Crystal record: RaIrPtO6 (P-31m)

RaIrPtO6 was built from RaIrPtO6 (P312; itself a constructed crystal) by rearranging the Ir and Pt atoms into a pattern of space group P-31m.

How was it computed?
The geometry is from PBEsol (VASP, 520 eV cutoff) under symmetry constraints. Values from GAM (VASP) follow a separate relaxation.

Computing times, on virtual CPUs of a shared Intel Xeon server
Method | k-points | One run
PBEsol (VASP) | 7×7×3 | 2.3 min on 6 CPUs
GAM (VASP) | 7×7×3 | 2 min on 8 CPUs
r2SCAN (VASP) | 7×7×3 | 2.5 min on 16 CPUs
One run is the wall time to compute the 18-atom cell from scratch, at fixed geometry with those k-points, plus any analysis of its bands, orbitals and charges, which differs between methods.

GAM is a nonseparable gradient functional of the Minnesota family, made for molecules, including those with transition metals. The density of states is a broadened average over interpolated bands, and can be 20% or more from the value at the Fermi level itself. The k-mesh alone can make changes of about 3% in the density of states, so its trend here is hardly resolved.

Where are the atoms?
data_RaIrPtO6
_symmetry_space_group_name_H-M 'P-31m'
_symmetry_Int_Tables_number 162
_cell_length_a 5.324
_cell_length_b 5.324
_cell_length_c 11.405
_cell_angle_alpha 90
_cell_angle_beta 90
_cell_angle_gamma 120
loop_
_atom_site_label
_atom_site_fract_x
_atom_site_fract_y
_atom_site_fract_z
O1 0 0.3943 0.0937
O2 0 0.381 0.595
Ir1 0.3333 0.6667 0
Pt1 0.3333 0.6667 0.5
Ra1 0 0 0.2548

What does the calculation predict?
Method | Formation energy (eV/atom) | Volume per atom (Å³) | Density of states within 0.4 eV of E_F (states/eV per atom)
PBEsol | −1.216 | 15.55 | 0.61
GAM | −0.856 | 16.21 | 0.64

It has no band gap in PBEsol, and the states at the Fermi level are mainly O p, Ir d and Pt d.